Relaxed structures: Fm-3m TiN(100) on R-3m RbLuS2(10-14)

12 cells of TiN(100) on 3 of RbLuS2(10-14), with [011] along [20-2-1]; the film is strained by −1.1% and −1.3% in the plane and +0.6% along its normal. The learned potential PET-MAD placed the film on the substrate, for up to three pairs of terminations. DFT then relaxed up to 6 Å on each side of the interface, with the rest of the substrate held and the rest of the film rigid, and the same atoms of each slab alone.

The interface (21 Lu, 72 N, 21 Rb, 42 S and 72 Ti atoms), relaxed in r2SCAN+rVV10:
228
Lattice="0 8.863 0 -11.8458 0 0 0 0 44.8" pbc="T T F"
Rb -11.839 7.064 6.738
Rb -7.89 7.064 6.738
Rb -3.942 7.064 6.738
S -9.869 0.896 6.795
S -5.921 0.896 6.795
S -1.972 0.896 6.795
S -9.869 4.453 7.243
S -5.92 4.453 7.243
S -1.972 4.453 7.243
Lu -7.896 2.577 7.265
Lu -3.948 2.577 7.265
Lu 0.001 2.577 7.265
S -11.844 2.658 9.836
S -7.896 2.658 9.836
S -3.947 2.658 9.836
Rb -9.868 0.02 9.927
Rb -5.92 0.02 9.927
Rb -1.971 0.02 9.927
Lu -9.871 4.531 9.941
Lu -5.923 4.531 9.941
Lu -1.974 4.531 9.941
S -7.897 6.333 10.157
S -3.948 6.333 10.157
S 0 6.333 10.157
S -9.871 4.435 12.654
S -5.923 4.435 12.654
S -1.974 4.435 12.654
Rb -7.897 1.827 12.89
Rb -3.949 1.827 12.89
Rb 0 1.827 12.89
Lu -7.897 6.258 12.89
Lu -3.949 6.258 12.89
Lu 0 6.258 12.89
S -9.871 8.081 13.125
S -5.923 8.081 13.125
S -1.974 8.081 13.125
S -7.897 6.194 15.586
S -3.949 6.194 15.586
S 0 6.194 15.586
Rb -9.871 3.586 15.822
Rb -5.923 3.586 15.822
Rb -1.974 3.586 15.822
Lu -9.871 8.017 15.822
Lu -5.923 8.017 15.822
Lu -1.974 8.017 15.822
S -7.897 0.977 16.058
S -3.949 0.977 16.058
S 0 0.977 16.058
S -9.871 7.953 18.519
S -5.923 7.953 18.519
S -1.974 7.953 18.519
Lu -7.897 0.913 18.754
Lu -3.949 0.913 18.754
Lu 0 0.913 18.754
Rb -7.897 5.345 18.754
Rb -3.949 5.345 18.754
Rb 0 5.345 18.754
S -9.871 2.736 18.99
S -5.923 2.736 18.99
S -1.974 2.736 18.99
S -11.839 0.852 21.442
S -7.906 0.853 21.444
S -3.95 0.866 21.465
Rb -9.873 7.085 21.631
Lu -9.874 2.694 21.689
Lu -5.961 2.674 21.699
Lu -1.938 2.674 21.696
Rb -5.948 7.102 21.669
Rb -1.951 7.102 21.665
S -11.831 4.477 21.903
S -7.916 4.478 21.906
S -3.949 4.491 21.884
S -5.949 2.682 24.439
S -1.948 2.678 24.438
Rb -11.843 0.054 24.529
Rb -7.905 0.055 24.532
S -9.877 2.619 24.455
Lu -3.944 4.49 24.463
Rb -3.95 0.078 24.582
Lu -11.776 4.482 24.658
Lu -7.979 4.482 24.658
S -9.878 6.298 24.689
S -5.991 6.215 24.774
S -1.907 6.222 24.764
N -11.441 4.441 27.052
N -8.353 4.44 27.057
N -11.401 1.468 27.319
N -8.397 1.468 27.322
Ti -9.897 2.91 27.298
Ti -9.896 5.989 27.256
N -11.409 7.433 27.338
N -8.388 7.433 27.342
N -5.436 1.463 27.404
N -2.519 1.463 27.4
Ti -6.873 2.93 27.435
Ti -1.081 2.93 27.425
N -5.412 4.434 27.373
N -2.547 4.435 27.357
Ti -6.852 5.969 27.386
Ti -1.102 5.969 27.376
N -2.53 7.449 27.446
Ti -9.899 0.016 27.547
Ti -3.981 5.955 27.547
N -5.426 7.45 27.453
Ti -6.926 0.018 27.596
Ti -3.977 0.019 27.645
Ti -1.028 0.018 27.592
Ti -3.979 2.945 27.555
N -9.9 2.987 29.398
Ti -11.372 4.458 29.363
Ti -8.428 4.458 29.368
N -9.9 5.914 29.405
N -9.9 0.014 29.495
N -6.953 0.016 29.538
N -1.001 0.016 29.535
Ti -11.374 1.528 29.495
Ti -8.427 1.528 29.498
N -6.948 2.982 29.461
N -3.976 2.981 29.52
N -1.006 2.983 29.456
Ti -5.475 4.452 29.513
Ti -2.478 4.453 29.507
N -6.945 5.916 29.464
N -3.976 5.917 29.523
N -1.009 5.916 29.459
Ti -11.375 7.357 29.493
Ti -8.425 7.358 29.495
N -3.976 0.016 29.581
Ti -5.467 1.507 29.574
Ti -2.486 1.508 29.57
Ti -5.47 7.386 29.573
Ti -2.483 7.385 29.569
Ti -9.9 2.978 31.547
Ti -9.9 0.017 31.574
Ti -6.946 0.017 31.6
Ti -3.977 0.018 31.626
Ti -1.007 0.018 31.598
N -11.375 1.499 31.63
N -8.424 1.499 31.631
Ti -6.949 2.975 31.573
Ti -3.976 2.972 31.604
Ti -1.005 2.976 31.57
N -11.375 4.448 31.586
N -8.424 4.448 31.588
N -5.462 4.448 31.641
N -2.491 4.448 31.638
Ti -9.9 5.917 31.556
Ti -6.948 5.919 31.579
Ti -3.977 5.923 31.602
Ti -1.006 5.919 31.577
N -11.375 7.397 31.63
N -8.424 7.397 31.631
N -5.461 1.496 31.667
N -2.492 1.497 31.665
N -5.461 7.4 31.668
N -2.491 7.4 31.666
N -9.898 0.016 33.723
N -6.937 0.016 33.723
N -3.975 0.016 33.723
N -1.014 0.016 33.723
N -9.898 2.97 33.723
N -6.937 2.97 33.723
N -3.975 2.97 33.723
N -1.014 2.97 33.723
N -9.898 5.924 33.723
N -6.937 5.924 33.723
N -3.975 5.924 33.723
N -1.014 5.924 33.723
Ti -11.38 1.494 33.756
Ti -8.419 1.494 33.756
Ti -5.457 1.494 33.756
Ti -2.496 1.494 33.756
Ti -11.38 4.449 33.756
Ti -8.419 4.449 33.756
Ti -5.457 4.449 33.756
Ti -2.496 4.449 33.756
Ti -11.38 7.403 33.756
Ti -8.419 7.403 33.756
Ti -5.457 7.403 33.756
Ti -2.496 7.403 33.756
Ti -9.901 0.015 35.84
Ti -6.94 0.015 35.84
Ti -3.978 0.015 35.84
Ti -1.017 0.015 35.84
Ti -9.901 2.969 35.84
Ti -6.94 2.969 35.84
Ti -3.978 2.969 35.84
Ti -1.017 2.969 35.84
Ti -9.901 5.924 35.84
Ti -6.94 5.924 35.84
Ti -3.978 5.924 35.84
Ti -1.017 5.924 35.84
N -11.38 1.492 35.862
N -8.419 1.492 35.862
N -5.457 1.492 35.862
N -2.496 1.492 35.862
N -11.38 4.446 35.862
N -8.419 4.446 35.862
N -5.457 4.446 35.862
N -2.496 4.446 35.862
N -11.38 7.401 35.862
N -8.419 7.401 35.862
N -5.457 7.401 35.862
N -2.496 7.401 35.862
Ti -11.38 1.492 37.855
Ti -8.418 1.492 37.855
Ti -5.457 1.492 37.855
Ti -2.496 1.492 37.855
Ti -11.38 4.446 37.855
Ti -8.418 4.446 37.855
Ti -5.457 4.446 37.855
Ti -2.496 4.446 37.855
Ti -11.38 7.4 37.855
Ti -8.418 7.4 37.855
Ti -5.457 7.4 37.855
Ti -2.496 7.4 37.855
N -9.898 0.016 38.051
N -6.937 0.016 38.051
N -3.976 0.016 38.051
N -1.014 0.016 38.051
N -9.898 2.971 38.051
N -6.937 2.971 38.051
N -3.976 2.971 38.051
N -1.014 2.971 38.051
N -9.898 5.925 38.051
N -6.937 5.925 38.051
N -3.976 5.925 38.051
N -1.014 5.925 38.051

The strained slab of Fm-3m TiN(100) alone (72 N and 72 Ti atoms), relaxed in r2SCAN+rVV10:
144
Lattice="0 8.863 0 -11.8458 0 0 0 0 24" pbc="T T F"
N -11.381 1.504 6.643
N -8.419 1.504 6.643
N -5.458 1.504 6.644
N -2.497 1.504 6.644
N -11.381 4.458 6.644
N -8.419 4.458 6.644
N -5.458 4.458 6.644
N -2.496 4.458 6.644
N -11.381 7.413 6.643
N -8.419 7.413 6.643
N -5.458 7.413 6.644
N -2.497 7.413 6.644
Ti -9.9 0.027 6.826
Ti -6.939 0.027 6.827
Ti -3.977 0.027 6.827
Ti -1.016 0.027 6.826
Ti -9.9 2.981 6.826
Ti -6.939 2.981 6.826
Ti -3.977 2.981 6.827
Ti -1.016 2.981 6.827
Ti -9.9 5.936 6.826
Ti -6.939 5.936 6.826
Ti -3.977 5.936 6.827
Ti -1.016 5.936 6.826
N -9.9 0.027 8.808
N -6.939 0.027 8.808
N -3.977 0.027 8.808
N -1.015 0.027 8.808
Ti -11.38 1.504 8.847
Ti -8.419 1.504 8.847
Ti -5.458 1.504 8.847
Ti -2.496 1.504 8.847
N -9.9 2.981 8.808
N -6.939 2.981 8.808
N -3.977 2.981 8.808
N -1.016 2.981 8.808
Ti -11.38 4.459 8.847
Ti -8.419 4.459 8.847
Ti -5.458 4.459 8.847
Ti -2.496 4.459 8.847
N -9.9 5.936 8.808
N -6.939 5.936 8.808
N -3.977 5.936 8.808
N -1.016 5.936 8.808
Ti -11.38 7.413 8.847
Ti -8.419 7.413 8.847
Ti -5.458 7.413 8.847
Ti -2.496 7.413 8.847
Ti -9.899 0.027 10.9
Ti -6.938 0.027 10.9
Ti -3.976 0.027 10.9
Ti -1.015 0.027 10.9
Ti -9.899 2.982 10.9
Ti -6.938 2.982 10.9
Ti -3.976 2.982 10.9
Ti -1.015 2.982 10.9
Ti -9.899 5.936 10.9
Ti -6.938 5.936 10.9
Ti -3.977 5.936 10.9
Ti -1.015 5.936 10.9
N -11.38 1.504 10.968
N -8.419 1.504 10.968
N -5.457 1.504 10.968
N -2.496 1.504 10.968
N -11.38 4.459 10.968
N -8.419 4.459 10.968
N -5.457 4.459 10.968
N -2.496 4.459 10.968
N -11.38 7.413 10.968
N -8.419 7.413 10.968
N -5.457 7.413 10.968
N -2.496 7.413 10.968
N -9.899 0.027 13.048
N -6.938 0.027 13.048
N -3.976 0.027 13.048
N -1.015 0.027 13.048
N -9.899 2.981 13.048
N -6.938 2.981 13.048
N -3.976 2.981 13.048
N -1.015 2.981 13.048
N -9.899 5.935 13.048
N -6.938 5.935 13.048
N -3.976 5.935 13.048
N -1.015 5.935 13.048
Ti -11.381 1.505 13.081
Ti -8.419 1.505 13.081
Ti -5.458 1.505 13.081
Ti -2.497 1.505 13.081
Ti -11.381 4.459 13.081
Ti -8.419 4.459 13.081
Ti -5.458 4.459 13.081
Ti -2.497 4.459 13.081
Ti -11.381 7.414 13.081
Ti -8.419 7.414 13.081
Ti -5.458 7.414 13.081
Ti -2.497 7.414 13.081
Ti -9.902 0.026 15.165
Ti -6.941 0.026 15.165
Ti -3.979 0.026 15.165
Ti -1.018 0.026 15.165
N -11.381 1.503 15.187
N -8.419 1.503 15.187
N -5.458 1.503 15.187
N -2.496 1.503 15.187
Ti -9.902 2.98 15.165
Ti -6.941 2.98 15.165
Ti -3.979 2.98 15.165
Ti -1.018 2.98 15.165
N -11.381 4.457 15.187
N -8.419 4.457 15.187
N -5.458 4.457 15.187
N -2.496 4.457 15.187
Ti -9.902 5.935 15.165
Ti -6.941 5.935 15.165
Ti -3.979 5.935 15.165
Ti -1.018 5.935 15.165
N -11.381 7.412 15.187
N -8.419 7.412 15.187
N -5.458 7.412 15.187
N -2.496 7.412 15.187
Ti -11.38 1.502 17.18
Ti -8.419 1.502 17.18
Ti -5.458 1.502 17.18
Ti -2.496 1.502 17.18
Ti -11.38 4.457 17.18
Ti -8.419 4.457 17.18
Ti -5.458 4.457 17.18
Ti -2.496 4.457 17.18
Ti -11.38 7.411 17.18
Ti -8.419 7.411 17.18
Ti -5.458 7.411 17.18
Ti -2.496 7.411 17.18
N -9.899 0.027 17.376
N -6.938 0.027 17.376
N -3.976 0.027 17.376
N -1.015 0.027 17.376
N -9.899 2.982 17.376
N -6.938 2.982 17.376
N -3.976 2.982 17.376
N -1.015 2.982 17.376
N -9.899 5.936 17.376
N -6.938 5.936 17.376
N -3.976 5.936 17.376
N -1.015 5.936 17.376
